Relaxed point defects in BiTa2O6F (Imma)

Each is one defect in a periodic cell, named by the atoms that it adds and removes. Nearby atoms may have rearranged, and its site needn't be the most stable one. Unless it was free, the lattice is the bulk crystal's, which may come from another functional.

F in place of one O atom (Bi8F9O47Ta16, charge +1), loosely relaxed in r2SCAN:
80
Lattice="-7.3048 7.5104 0 -7.3048 -7.5104 0 -7.3048 0 10.4229" pbc="T T T"
Ta -10.967 -3.734 0.003
Ta -3.694 -3.737 0.025
Bi -7.607 3.753 0.025
O -10.951 -1.87 0.532
O -3.66 -1.869 0.543
O -9.387 -4.216 1.225
F -7.272 -1.888 1.187
O -12.515 0.461 1.214
O -5.207 0.483 1.22
O -9.42 3.283 1.236
F -7.338 5.65 1.191
O -9.622 0.472 1.33
O -4.97 3.281 1.346
O -2.354 0.482 1.372
O -12.309 3.276 1.351
O -7.306 -5.649 1.786
O -7.304 1.897 1.86
Ta -9.128 -5.671 2.593
Ta -9.145 1.813 2.595
Ta -12.793 1.9 2.588
Ta -5.466 1.927 2.589
O -10.948 -5.641 3.389
O -10.964 1.909 3.361
O -15.859 0.534 3.872
O -8.66 0.497 3.912
O -13.365 3.21 3.868
O -5.958 3.246 3.912
O -8.87 -4.234 4.011
F -10.969 -1.888 4.044
O -13.034 0.472 4.009
O -5.771 0.491 4.004
O -8.836 3.257 4.006
F -10.958 5.634 3.998
O -14.607 -1.918 4.562
O -7.294 -1.847 4.565
Ta -7.299 -3.595 5.131
Ta -14.607 -0.17 5.129
Bi -10.689 -3.782 5.219
Bi -11.214 -0.004 5.239
Bi -3.965 -0.007 5.213
Ta -7.339 0.054 5.24
Ta -7.27 3.691 5.23
Bi -10.649 3.752 5.192
F -14.607 1.872 5.823
O -7.306 1.873 5.848
F -10.994 -5.653 6.427
O -8.851 -3.291 6.419
O -13.059 -0.473 6.415
O -5.771 -0.505 6.414
F -10.927 1.888 6.415
O -8.85 4.253 6.41
O -15.906 -0.491 6.508
O -8.634 -0.526 6.529
O -13.315 4.233 6.521
O -13.318 -3.237 6.554
O -10.958 5.632 7.037
O -10.959 -1.881 7.058
Ta -12.783 -1.919 7.841
Ta -9.136 -1.853 7.836
Ta -16.435 -1.813 7.806
Ta -12.784 5.551 7.82
O -14.61 -1.837 8.594
O -14.607 5.618 8.582
O -16.948 -0.461 9.046
O -12.316 -3.272 9.096
O -9.612 -0.486 9.083
O -12.285 4.214 9.075
F -14.612 -5.635 9.194
O -16.698 -3.266 9.186
O -19.811 -0.487 9.177
O -12.505 -0.454 9.193
F -14.629 1.882 9.237
O -16.717 4.219 9.206
O -18.275 1.888 9.88
O -10.929 1.886 9.877
Bi -14.879 -3.763 10.409
Bi -21.622 -0.005 10.391
Ta -18.235 0.019 10.395
Bi -14.317 -0.008 10.414
Ta -10.919 0.019 10.41

F in place of one Ta atom (Bi8F9O48Ta15, charge +2, atomic moments summing to 1.7 μB), loosely relaxed in r2SCAN:
80
Lattice="-7.3048 7.5104 0 -7.3048 -7.5104 0 -7.3048 0 10.4229" pbc="T T T"
Ta -3.574 -0.137 0.039
Bi -7.293 -3.752 0.091
Ta -3.883 -3.756 0.115
Bi -7.762 3.783 0.31
O -3.67 -1.904 0.635
O -10.821 -1.911 0.737
O -9.279 -4.336 1.139
O -5.365 -4.025 1.122
F -7.399 -1.741 1.093
F -7.734 5.862 1.148
O -5.2 0.473 1.191
O -11.834 -1.234 1.288
O -9.635 3.234 1.347
O -4.861 3.178 1.319
O -9.787 0.509 1.419
O -2.433 0.501 1.406
O -7.36 -5.703 1.522
F -13.494 1.073 1.997
O -7.372 1.925 1.982
Ta -5.549 1.829 2.532
Ta -9.173 -5.654 2.677
Ta -9.36 1.793 2.762
O -10.948 -5.566 3.426
O -15.702 0.613 3.844
O -10.959 1.801 3.76
O -13.15 -4.175 3.912
O -8.715 -4.159 3.855
O -13.696 -1.096 3.882
O -8.727 3.305 3.949
O -13.079 3.478 3.949
F -11.164 5.86 4.046
F -11.035 -1.504 4.129
O -8.696 0.498 4.053
O -5.748 0.553 4.051
O -14.678 -1.786 4.471
O -7.301 -1.802 4.584
Bi -11.249 -3.635 4.93
Ta -7.254 -3.682 5.011
Bi -11.246 3.746 4.955
Ta -7.356 3.556 5.234
Ta -7.263 -0.063 5.272
Bi -3.917 0.093 5.384
Ta -14.61 0.208 5.416
Bi -10.672 0.181 5.552
O -14.459 1.991 5.804
O -7.287 1.873 5.906
F -11.331 -5.343 6.328
O -13.089 -3.105 6.268
O -12.994 -0.369 6.343
O -8.601 -3.279 6.522
O -15.846 -3.124 6.508
O -5.746 -0.435 6.508
O -15.977 -0.338 6.545
O -13.111 4.328 6.462
O -8.629 -0.482 6.602
F -11.097 2.138 6.559
O -10.863 -1.757 7.122
O -10.894 5.818 7.139
Ta -12.731 -1.868 7.726
Ta -9.076 -2.076 7.827
Ta -16.397 -1.88 7.821
Ta -12.714 5.525 7.863
O -14.532 -1.692 8.507
O -14.542 5.706 8.589
O -12.272 -3.228 8.982
F -14.707 -5.533 9.06
O -12.397 -0.456 9.143
O -16.795 -3.156 9.186
O -9.405 -0.511 9.246
O -16.721 -0.37 9.17
O -12.204 4.257 9.165
O -19.716 -0.483 9.277
F -14.638 2.086 9.321
O -16.711 4.214 9.295
O -10.895 1.76 9.68
O -18.377 1.893 9.863
Bi -7.359 -0.01 10.059
Bi -14.316 0.029 10.207
Ta -18.139 0.115 10.271
Ta -10.875 3.448 10.316

F in place of one Ta atom (Bi8F9O48Ta15, charge -4), loosely relaxed in r2SCAN:
80
Lattice="-7.3048 7.5104 0 -7.3048 -7.5104 0 -7.3048 0 10.4229" pbc="T T T"
Ta -3.62 0.04 0.001
Ta -3.73 3.802 0.017
Ta -3.774 -3.709 0.075
Ta -11.132 0.035 0.068
Bi -7.692 0.013 0.11
Bi -7.676 3.8 0.085
Bi -7.176 -3.856 0.179
Bi -14.635 0.125 0.223
O -10.959 -1.856 0.571
O -3.607 -1.817 0.561
O -5.297 -3.87 1.127
O -12.654 0.234 1.077
O -9.586 -4.149 1.325
F -7.6 -1.888 1.294
O -2.188 0.441 1.295
O -9.522 0.482 1.266
O -5.055 0.499 1.251
O -9.503 3.297 1.289
O -5.148 3.301 1.262
F -7.586 5.65 1.343
O -7.453 -5.601 1.49
O -7.347 1.862 1.816
Ta -5.502 1.84 2.536
Ta -9.111 -5.543 2.552
Ta -9.233 1.869 2.726
F -13.204 2.497 3.239
O -10.935 -5.622 3.274
O -10.858 1.909 3.691
O -5.91 0.458 3.824
O -8.607 -4.269 3.903
F -11.021 -2.003 3.922
O -12.991 0.083 3.886
O -8.693 0.417 3.856
O -16.033 0.478 3.918
O -8.565 3.252 3.863
O -13.035 -4.277 4.009
O -12.958 3.699 3.985
F -10.739 5.501 4.048
O -14.661 -1.969 4.64
O -7.332 -1.945 4.654
Ta -14.462 -0.103 5.005
Bi -11.174 0.021 4.971
Ta -7.236 -0.097 5.134
Bi -11.231 -3.811 5.204
Bi -17.865 -0.113 5.255
Bi -11.103 3.643 5.311
Ta -14.671 3.69 5.324
Ta -7.311 3.66 5.279
O -14.416 1.826 5.642
O -7.295 1.813 5.77
F -10.916 -5.717 6.413
O -13.025 -3.303 6.399
O -16.05 -0.486 6.416
O -13.099 -0.514 6.411
O -5.776 -0.523 6.369
O -13.015 4.205 6.406
O -8.646 -0.505 6.488
F -11.34 1.739 6.462
O -15.907 -3.336 6.602
O -8.605 -3.348 6.633
O -10.88 -1.946 6.998
O -10.86 5.627 6.955
Ta -12.711 -1.812 7.824
Ta -9.107 -1.774 7.82
Ta -12.754 5.673 7.783
Ta -16.397 -1.916 7.879
O -14.541 -1.834 8.494
O -14.541 5.654 8.524
O -19.448 -0.45 8.918
O -12.265 -3.267 9.009
O -12.251 -0.458 9.042
O -16.855 -3.245 9.134
O -9.484 -0.414 9.111
O -12.319 4.272 9.054
F -14.278 -5.641 9.218
O -16.702 -0.484 9.226
F -15.003 1.895 9.296
O -16.725 4.314 9.257
O -10.916 1.917 9.877
O -18.307 1.915 9.977

F in place of one Ta atom (Bi8F9O48Ta15, charge -6), loosely relaxed in r2SCAN:
80
Lattice="-7.3048 7.5104 0 -7.3048 -7.5104 0 -7.3048 0 10.4229" pbc="T T T"
Bi -7.657 0.187 0.079
Ta -10.836 -3.519 0.197
Ta -3.557 -3.524 0.151
Bi -6.938 3.918 0.221
O -3.643 -1.671 0.62
O -10.97 -1.675 0.651
O -5.166 0.559 1.132
O -2.071 0.619 1.066
F -7.361 -1.726 1.23
O -9.46 0.628 1.207
O -12.408 0.674 1.197
F -7.234 5.953 1.2
O -5.218 -4.043 1.324
O -5.151 3.398 1.401
O -7.302 -5.651 1.458
O -9.536 -4.066 1.479
O -9.609 3.434 1.488
O -7.33 2.006 1.923
Ta -8.899 -5.556 2.667
Ta -5.435 1.765 2.659
Ta -13.028 1.99 2.675
Ta -9.197 1.972 2.77
O -10.909 -5.8 3.086
O -11.031 1.872 3.296
O -16.132 0.409 3.734
O -13.182 0.435 3.714
O -5.955 0.321 3.776
F -11.131 -2.103 3.927
O -8.736 0.44 3.856
O -13.977 -2.698 4.009
F -10.84 5.376 4.11
O -9.166 -4.334 4.221
O -8.775 3.18 4.176
O -12.891 3.306 4.161
O -12.856 -4.566 4.263
O -7.371 -2.024 4.509
F -15.054 -1.743 4.458
Bi -17.772 -0.058 4.947
Bi -11.572 -0.099 4.92
Ta -7.359 -0.277 5.058
Ta -14.68 3.403 5.133
Bi -11.023 -3.812 5.388
Ta -7.247 3.481 5.44
Bi -11.208 3.652 5.513
O -7.271 1.698 5.828
O -14.573 1.89 5.997
O -13.103 -0.693 6.271
F -10.827 -5.803 6.367
O -16.363 -0.556 6.447
O -5.917 -0.6 6.425
F -11.372 1.61 6.42
O -8.673 -3.299 6.546
O -8.702 -0.557 6.459
O -13.125 4.198 6.506
O -13.159 -3.392 6.671
O -15.826 -3.286 6.71
O -10.945 -2.016 7.15
O -10.96 5.348 7.252
Ta -9.094 -1.921 7.752
Ta -16.402 -1.804 7.829
Ta -12.802 -1.749 7.759
Ta -12.817 5.668 7.785
O -14.573 -1.74 8.633
O -14.596 5.655 8.617
O -12.22 -0.338 8.941
F -14.565 -5.39 9.047
O -19.549 -0.381 8.985
O -9.476 -0.366 9.087
O -16.711 -0.356 9.21
O -16.829 -3.132 9.288
O -12.45 -3.131 9.304
F -14.593 2.105 9.346
O -16.836 4.361 9.257
O -12.503 4.355 9.381
O -18.244 2.082 9.881
O -10.961 2.088 9.91
Bi -7.607 0.184 10.249
Ta -10.989 0.229 10.327
Bi -14.272 -3.605 10.395
Ta -18.387 0.242 10.387

F in place of one Ta atom (Bi8F9O48Ta15, charge +3, atomic moments summing to 2.5 μB), loosely relaxed in r2SCAN:
80
Lattice="-7.3048 7.5104 0 -7.3048 -7.5104 0 -7.3048 0 10.4229" pbc="T T T"
Ta -3.586 -0.111 0.02
Bi -7.316 -3.715 0.138
Ta -3.892 -3.743 0.152
Bi -7.758 3.801 0.378
O -3.664 -1.877 0.617
O -10.849 -1.886 0.738
O -5.378 -3.993 1.145
F -7.414 -1.668 1.078
F -7.726 5.908 1.138
O -9.307 -4.31 1.175
O -5.203 0.489 1.159
O -11.879 -1.211 1.261
O -4.916 3.196 1.304
O -2.402 0.51 1.365
O -9.657 3.251 1.391
O -7.355 -5.7 1.547
O -9.868 0.529 1.45
O -7.415 1.926 2.001
F -13.488 1.138 2.088
Ta -5.579 1.832 2.509
Ta -9.186 -5.668 2.671
Ta -9.418 1.794 2.785
O -10.968 -5.559 3.385
O -13.715 -1.199 3.84
O -15.752 0.569 3.843
O -11.01 1.844 3.821
O -13.195 -4.204 3.924
O -8.69 -4.208 3.91
O -13.018 3.659 3.855
O -8.72 0.468 4.034
O -5.753 0.529 4.012
O -8.779 3.282 4.019
F -11.07 -1.504 4.126
F -11.15 5.792 4.074
O -7.202 -1.884 4.529
O -14.712 -1.849 4.453
Bi -11.301 -3.64 4.909
Ta -7.325 -3.694 5.133
Bi -11.137 3.753 5.096
Ta -7.262 -0.104 5.219
Ta -14.562 0.141 5.331
Bi -3.922 0.085 5.343
Ta -7.371 3.506 5.277
O -14.162 1.953 5.525
Bi -10.695 0.152 5.567
O -7.303 1.8 5.909
F -11.337 -5.36 6.294
O -13.107 -3.143 6.28
O -12.966 -0.43 6.296
O -15.865 -3.132 6.526
O -8.613 -0.581 6.534
O -5.747 -0.454 6.466
O -15.888 -0.31 6.549
O -13.079 4.302 6.473
O -8.563 -3.355 6.583
F -11.001 2.111 6.64
O -10.849 -1.809 7.113
O -10.879 5.834 7.122
Ta -12.723 -1.898 7.736
Ta -16.388 -1.852 7.839
Ta -9.085 -2.071 7.883
Ta -12.712 5.55 7.861
O -14.522 -1.696 8.51
O -14.538 5.719 8.579
O -12.269 -3.231 8.996
F -14.749 -5.478 9.092
O -12.377 -0.443 9.094
O -16.796 -3.121 9.203
O -9.41 -0.499 9.2
O -19.723 -0.449 9.246
O -16.719 -0.34 9.17
O -12.188 4.291 9.159
F -14.622 2.152 9.342
O -16.704 4.222 9.324
O -10.891 1.79 9.689
O -18.382 1.918 9.873
Bi -7.364 0.029 10.053
Bi -14.313 0.059 10.154
Ta -18.159 0.135 10.264
Ta -10.885 3.479 10.334

F in place of one Ta atom (Bi8F9O48Ta15, charge +1, atomic moments summing to 0.8 μB), loosely relaxed in r2SCAN:
80
Lattice="-7.3048 7.5104 0 -7.3048 -7.5104 0 -7.3048 0 10.4229" pbc="T T T"
Bi -7.314 -3.789 0.036
Ta -3.561 -0.108 0.032
Ta -3.934 -3.769 0.131
Bi -7.784 3.78 0.306
O -3.668 -1.891 0.593
O -10.827 -1.946 0.657
O -9.253 -4.34 1.144
O -5.43 -3.909 1.142
F -7.456 -1.812 1.07
O -5.229 0.484 1.198
F -7.8 5.843 1.165
O -11.878 -1.106 1.264
O -9.543 0.52 1.343
O -4.86 3.212 1.339
O -9.65 3.264 1.355
O -7.376 -5.727 1.502
O -2.542 0.498 1.517
F -13.501 1.073 2.004
O -7.352 2.009 2.002
Ta -5.529 1.851 2.521
Ta -9.169 -5.645 2.666
Ta -9.346 1.807 2.741
O -10.955 -5.549 3.46
O -10.974 1.783 3.675
O -15.656 0.643 3.833
O -13.125 -4.158 3.936
O -8.796 -4.151 3.905
O -13.672 -1.081 3.925
O -13.163 3.438 3.913
O -5.756 0.558 4.039
O -8.714 3.298 3.963
F -11.223 5.84 3.97
O -8.709 0.52 4.069
F -10.978 -1.532 4.165
O -14.671 -1.77 4.486
O -7.344 -1.789 4.565
Bi -11.195 -3.663 4.939
Bi -11.32 3.729 4.881
Ta -7.297 -3.663 5.017
Ta -7.336 3.561 5.24
Ta -7.26 -0.053 5.271
Bi -3.917 0.076 5.314
Ta -14.612 0.241 5.429
Bi -10.642 0.182 5.533
O -14.501 2.015 5.838
O -7.26 1.875 5.91
F -11.317 -5.398 6.329
O -13.063 -3.087 6.28
O -13.006 -0.346 6.362
O -13.116 4.328 6.392
O -8.616 -3.228 6.542
O -15.781 -3.107 6.524
O -5.73 -0.464 6.453
O -15.983 -0.325 6.543
F -11.074 2.162 6.514
O -8.621 -0.449 6.614
O -10.874 5.734 7.048
O -10.847 -1.666 7.182
Ta -12.722 -1.85 7.736
Ta -16.405 -1.859 7.822
Ta -12.672 5.504 7.833
Ta -9.068 -2.038 7.873
O -14.523 -1.689 8.514
O -14.51 5.688 8.589
O -12.265 -3.248 8.96
F -14.643 -5.652 9.057
O -19.62 -0.501 9.109
O -12.226 4.174 9.087
O -16.776 -3.188 9.158
O -16.728 -0.424 9.182
O -12.4 -0.443 9.168
O -9.316 -0.488 9.321
F -14.723 2.042 9.34
O -16.744 4.201 9.287
O -10.876 1.796 9.756
Bi -7.172 -0.082 10.089
O -18.545 1.825 10.088
Bi -14.371 -0.001 10.245
Ta -10.889 3.538 10.331
Ta -18.141 0.009 10.394

F in place of one Ta atom (Bi8F9O48Ta15, charge -5, atomic moments summing to 0.7 μB), loosely relaxed in r2SCAN:
80
Lattice="-7.3048 7.5104 0 -7.3048 -7.5104 0 -7.3048 0 10.4229" pbc="T T T"
Bi -6.952 -3.587 0.009
Bi -7.627 0.18 0.065
Ta -10.847 -3.491 0.197
Ta -3.534 -3.492 0.184
Bi -6.957 3.94 0.233
O -10.959 -1.648 0.637
O -3.647 -1.642 0.621
O -5.16 0.589 1.134
O -2.086 0.639 1.068
O -9.434 0.641 1.193
O -12.403 0.675 1.157
F -7.255 5.987 1.18
O -5.187 -4.043 1.328
F -7.328 -1.707 1.255
O -5.158 3.416 1.397
O -7.312 -5.573 1.538
O -9.571 -4.056 1.478
O -9.602 3.448 1.521
O -7.328 2.039 1.942
Ta -12.949 1.929 2.639
Ta -8.969 -5.578 2.663
Ta -5.455 1.794 2.651
Ta -9.174 1.959 2.786
O -10.913 -5.769 3.087
O -11.031 1.844 3.275
O -13.219 0.413 3.706
O -5.951 0.335 3.757
O -16.154 0.441 3.782
O -8.709 0.413 3.829
O -14.08 -2.745 3.942
F -11.222 -2.109 3.955
F -15.201 -1.789 4.085
O -12.992 3.241 4.149
F -10.908 5.351 4.113
O -9.025 -4.299 4.179
O -8.803 3.117 4.242
O -12.833 -4.56 4.281
O -7.347 -2.055 4.523
Ta -7.335 -0.306 5.035
Bi -17.82 -0.084 4.963
Bi -11.655 -0.136 4.977
Ta -14.68 3.414 5.316
Bi -11.028 -3.811 5.408
Ta -7.215 3.436 5.437
Bi -11.251 3.626 5.492
O -7.247 1.66 5.841
O -14.597 1.81 6.005
O -13.192 -0.768 6.276
F -10.85 -5.815 6.353
O -8.679 -0.571 6.444
O -5.862 -0.634 6.379
F -11.439 1.599 6.448
O -16.418 -0.557 6.459
O -13.139 4.162 6.547
O -13.052 -3.447 6.642
O -8.643 -3.322 6.646
O -15.716 -3.23 6.695
O -10.931 -1.983 7.131
O -10.945 5.266 7.221
Ta -9.093 -1.861 7.789
Ta -16.394 -1.817 7.828
Ta -12.801 -1.796 7.776
Ta -12.78 5.691 7.797
O -14.572 5.744 8.605
O -14.56 -1.755 8.66
O -19.456 -0.361 8.924
O -12.211 -0.348 8.92
F -14.563 -5.357 9.064
O -9.462 -0.324 9.088
O -16.673 -0.351 9.205
O -16.839 -3.126 9.273
O -12.434 -3.137 9.312
O -16.805 4.411 9.292
F -14.578 2.117 9.365
O -12.52 4.388 9.39
O -18.206 2.106 9.883
O -10.977 2.104 9.894
Bi -7.617 0.22 10.258
Ta -11.014 0.258 10.307
Ta -18.327 0.271 10.355

F in place of one Bi atom (Bi7F9O48Ta16, charge -2), loosely relaxed in r2SCAN:
80
Lattice="-7.3048 7.5104 0 -7.3048 -7.5104 0 -7.3048 0 10.4229" pbc="T T T"
Bi -7.076 -4.054 0.027
Ta -10.921 -3.635 0.111
Ta -3.678 -3.64 0.054
F -14.497 -0.066 0.098
Bi -7.007 3.942 0.071
O -10.883 -1.824 0.59
O -3.772 -1.832 0.565
F -7.208 -2.05 1.012
F -7.205 6.064 1.067
O -5.286 -4.282 1.204
O -9.326 0.516 1.179
O -5.359 0.554 1.154
O -9.567 -4.248 1.326
O -5.201 3.373 1.271
O -12.065 0.541 1.42
O -2.519 0.502 1.383
O -9.842 3.275 1.478
O -7.348 -5.568 1.964
O -7.385 2.156 1.974
Ta -9.158 -5.712 2.58
Ta -12.783 1.775 2.634
Ta -9.168 1.85 2.554
Ta -5.51 1.872 2.628
O -11.026 -5.577 3.386
O -10.997 1.853 3.531
O -6.021 0.461 3.82
O -13.313 0.405 3.851
O -5.941 3.262 3.926
O -8.823 -4.301 4.034
F -10.579 -1.944 3.982
O -16.189 0.436 4.007
O -8.9 0.421 3.957
O -8.873 3.24 4.028
O -13.134 3.257 3.953
F -10.627 5.577 3.989
O -7.294 -1.919 4.647
O -14.631 -1.914 4.652
Bi -10.596 -3.814 5.228
Ta -14.587 -0.031 5.238
Bi -10.702 -0.047 5.169
Ta -7.307 -0.023 5.192
Ta -14.491 3.736 5.235
Bi -10.755 3.665 5.173
Ta -7.299 3.729 5.19
Bi -18.003 -0.084 5.252
O -14.588 1.829 5.782
O -7.352 1.827 5.751
F -10.573 -5.709 6.45
O -8.82 -3.298 6.449
O -16.183 -0.509 6.404
O -8.898 -0.526 6.384
F -10.633 1.804 6.424
O -8.869 4.208 6.44
O -13.266 -0.54 6.538
O -6.008 -0.473 6.537
O -13.359 -3.338 6.607
O -13.189 4.203 6.557
O -11.025 -2.001 7.016
O -11.014 5.67 6.972
Ta -12.8 -1.954 7.79
Ta -16.479 -1.941 7.832
Ta -12.812 5.705 7.827
Ta -9.155 -1.87 7.877
O -14.686 -1.917 8.523
O -14.666 5.561 8.493
O -19.493 -0.49 9.043
O -9.822 -0.484 8.992
O -17.028 -3.291 9.051
O -16.743 -0.465 9.112
O -12.568 -3.336 9.231
O -9.62 -3.234 9.167
O -12.59 -0.503 9.167
O -12.546 4.313 9.29
F -14.476 2.022 9.424
F -14.425 -6.156 9.53
O -18.247 1.939 9.823
O -11.042 1.941 9.872
Bi -14.567 -0.101 10.284
Ta -18.219 0.125 10.333
Ta -11.045 0.119 10.348

F in place of one Bi atom (Bi7F9O48Ta16, charge -3, atomic moments summing to 0.9 μB), loosely relaxed in r2SCAN:
80
Lattice="-7.3048 7.5104 0 -7.3048 -7.5104 0 -7.3048 0 10.4229" pbc="T T T"
Ta -10.945 -3.619 0.108
Ta -3.703 -3.628 0.057
F -14.519 -0.196 0.167
Bi -7.032 4.05 0.153
O -10.88 -1.815 0.59
O -3.767 -1.823 0.565
F -7.14 -1.984 1.026
O -5.286 -4.305 1.182
O -9.344 0.531 1.177
O -5.347 0.556 1.157
O -5.201 3.341 1.269
O -9.634 -4.255 1.361
O -12.06 0.538 1.425
O -2.533 0.503 1.379
O -9.828 3.298 1.464
F -6.898 5.671 1.512
O -7.368 -5.587 1.95
O -7.393 2.136 2.009
Ta -9.191 1.856 2.545
Ta -9.167 -5.713 2.573
Ta -12.807 1.781 2.615
Ta -5.511 1.872 2.619
O -11.039 -5.609 3.413
O -11.016 1.87 3.518
O -13.329 0.413 3.848
O -6.027 0.447 3.814
O -13.167 3.255 3.94
O -5.936 3.264 3.934
O -8.84 -4.309 4.034
F -10.555 -1.957 3.971
O -16.205 0.431 4.005
O -8.913 0.426 3.951
O -8.887 3.245 4.032
F -10.634 5.573 3.989
O -7.308 -1.923 4.644
O -14.644 -1.915 4.672
Bi -10.603 -3.82 5.224
Bi -18.001 -0.078 5.238
Bi -10.705 -0.056 5.154
Ta -14.599 -0.03 5.233
Ta -7.313 -0.027 5.18
Ta -14.504 3.733 5.236
Bi -10.744 3.672 5.191
Ta -7.303 3.727 5.191
O -7.359 1.822 5.739
O -14.605 1.83 5.784
F -10.557 -5.713 6.448
O -8.838 -3.297 6.441
O -16.201 -0.514 6.399
O -8.913 -0.524 6.367
F -10.629 1.791 6.418
O -8.879 4.199 6.443
O -13.266 -0.524 6.524
O -6.004 -0.475 6.518
O -13.35 -3.341 6.596
O -13.212 4.201 6.56
O -11.038 -1.976 6.989
O -11.03 5.644 6.977
Ta -16.499 -1.937 7.84
Ta -12.804 -1.943 7.785
Ta -12.825 5.709 7.835
Ta -9.171 -1.867 7.865
O -14.692 -1.904 8.478
O -14.685 5.583 8.469
O -19.492 -0.472 9.021
O -9.822 -0.47 8.978
O -17.009 -3.295 9.069
O -9.671 -3.218 9.138
O -16.764 -0.472 9.106
O -12.567 -3.308 9.216
O -12.581 -0.5 9.158
F -14.186 -5.882 9.274
O -12.552 4.359 9.31
F -14.439 1.995 9.467
O -18.238 1.947 9.819
O -11.036 1.947 9.849
Bi -14.552 -0.08 10.305
Ta -18.235 0.138 10.323
Ta -11.05 0.134 10.333
Bi -14.388 -4.105 10.373

O in place of one F atom (Bi8F7O49Ta16, charge -1), loosely relaxed in r2SCAN:
80
Lattice="-7.3048 7.5104 0 -7.3048 -7.5104 0 -7.3048 0 10.4229" pbc="T T T"
Ta -10.949 -3.677 0.033
Bi -7.025 -3.724 0.001
Ta -3.647 -3.674 0.044
Bi -0.314 -0.015 0.153
O -10.974 -1.842 0.556
O -3.677 -1.841 0.568
O -5.234 -4.255 1.197
F -7.074 -1.952 1.249
O -12.439 0.478 1.248
O -9.52 0.515 1.235
O -5.136 0.499 1.241
O -5.203 3.258 1.202
O -2.203 0.494 1.252
F -7.521 5.664 1.308
O -9.629 -4.201 1.366
O -9.692 3.286 1.392
O -7.371 -5.68 1.839
O -7.371 1.883 1.889
Ta -9.152 -5.569 2.606
Ta -12.793 1.838 2.614
Ta -9.159 1.901 2.598
Ta -5.494 1.855 2.609
O -11.001 -5.703 3.351
O -11.016 1.843 3.392
O -13.297 0.457 3.847
O -5.995 0.465 3.849
O -13.309 3.264 3.821
O -5.927 3.276 3.862
O -8.859 -4.253 4.022
F -10.58 -1.91 4.039
O -16.173 0.475 3.982
O -8.891 0.465 3.994
O -8.832 3.25 4.017
F -10.548 5.599 4.004
O -14.609 -1.89 4.668
O -7.329 -1.889 4.668
Ta -14.507 -3.75 5.205
Bi -17.981 -0.012 5.168
Ta -14.591 0.008 5.205
Bi -10.681 -0.008 5.207
Ta -7.281 0.006 5.203
Ta -14.518 3.763 5.217
Bi -10.655 -3.746 5.314
Bi -10.626 3.755 5.273
O -14.611 1.866 5.755
O -7.307 1.866 5.758
F -10.594 -5.678 6.433
O -8.816 -3.285 6.449
O -16.184 -0.484 6.403
O -8.883 -0.48 6.427
F -10.562 1.852 6.445
O -8.806 4.232 6.442
O -13.185 -3.315 6.525
O -13.266 -0.49 6.523
O -5.966 -0.494 6.517
O -13.179 4.199 6.499
O -10.975 -1.914 6.995
O -10.973 5.605 6.987
Ta -12.78 -1.855 7.779
Ta -12.77 5.649 7.777
Ta -16.445 -1.87 7.85
Ta -9.128 -1.87 7.865
O -14.64 -1.892 8.516
O -14.634 5.57 8.497
O -12.307 -0.48 9.045
O -16.94 -3.244 9.082
O -9.668 -3.247 9.079
O -19.642 -0.492 9.058
O -16.8 -0.452 9.145
O -12.529 -3.245 9.22
O -9.453 -0.475 9.197
O -12.482 4.236 9.178
F -14.558 -5.681 9.285
O -14.586 1.852 9.341
O -18.287 1.918 9.853
O -10.942 1.912 9.865
Bi -14.349 3.659 10.322
Ta -18.369 0.086 10.377
Bi -14.886 0.113 10.405
Ta -11.068 0.081 10.396

O in place of one Ta atom (Bi8F8O49Ta15, charge +1, atomic moments summing to 1.7 μB), loosely relaxed in r2SCAN:
80
Lattice="-7.3048 7.5104 0 -7.3048 -7.5104 0 -7.3048 0 10.4229" pbc="T T T"
Ta -10.923 -0.284 0.052
Bi -7.154 3.568 0.09
Ta -3.579 -0.303 0.281
Bi -6.979 -0.167 0.282
O -10.921 -2.094 0.501
O -3.521 -2.116 0.673
O -5.107 -4.408 1.097
O -9.487 -4.282 1.126
O -9.349 3.139 1.101
O -12.495 0.339 1.225
O -5.156 3.156 1.184
F -6.973 5.487 1.217
F -6.802 -2.148 1.302
O -9.651 0.339 1.418
O -5.151 0.342 1.446
O -2.327 0.403 1.582
O -7.31 -5.742 1.83
O -7.271 1.793 1.88
Ta -9.123 -5.472 2.491
Ta -9.153 1.8 2.531
Ta -12.794 1.751 2.635
Ta -5.413 1.901 2.707
O -10.948 2.193 3.194
O -10.911 -5.553 3.383
O -8.915 -3.86 3.717
O -13.377 3.27 3.747
O -8.734 3.351 3.863
O -5.999 3.351 3.859
O -12.862 0.548 4.047
O -8.689 0.66 4.029
F -10.813 6.251 4.011
F -10.903 -1.49 4.211
O -5.757 0.657 4.196
O -7.245 -1.643 4.409
O -15.735 1.238 4.363
O -15.12 -1.687 4.487
Bi -10.606 4.084 4.766
Ta -7.356 -3.432 4.881
Bi -10.737 -3.48 5.13
Ta -7.412 0.079 5.32
Ta -7.298 3.624 5.258
O -14.954 -0.764 5.353
O -15.2 1.907 5.362
Bi -11.332 0.323 5.512
Bi -11.304 -7.293 5.594
O -7.257 1.948 6.003
O -8.858 -3.163 6.241
F -11.207 2.49 6.16
O -16.07 -0.595 6.334
O -8.92 4.242 6.268
O -13.429 -2.913 6.379
O -13.474 4.243 6.41
F -11.252 -5.227 6.502
O -5.877 -0.501 6.536
O -8.679 -0.476 6.59
O -12.895 -0.156 6.87
O -11.039 5.624 7.014
O -11.007 -2.021 7.078
Ta -16.462 -2.008 7.822
Ta -12.81 -1.743 7.835
Ta -12.834 5.42 7.768
Ta -9.174 -1.923 7.868
O -14.663 -1.959 8.564
O -14.65 5.583 8.575
O -16.953 -3.472 8.91
O -16.984 -0.618 9.018
O -16.81 4.055 8.988
O -12.377 -3.355 9.11
O -12.478 4.028 9.069
F -14.051 -5.812 9.17
O -19.805 -0.691 9.237
O -9.701 -0.645 9.176
F -14.255 1.647 9.406
O -12.532 -0.685 9.508
O -18.204 1.663 9.817
O -10.947 1.638 9.933
Ta -10.959 3.469 10.241
Bi -14.157 -3.888 10.313
Ta -18.152 3.47 10.262
Bi -21.583 -0.149 10.391
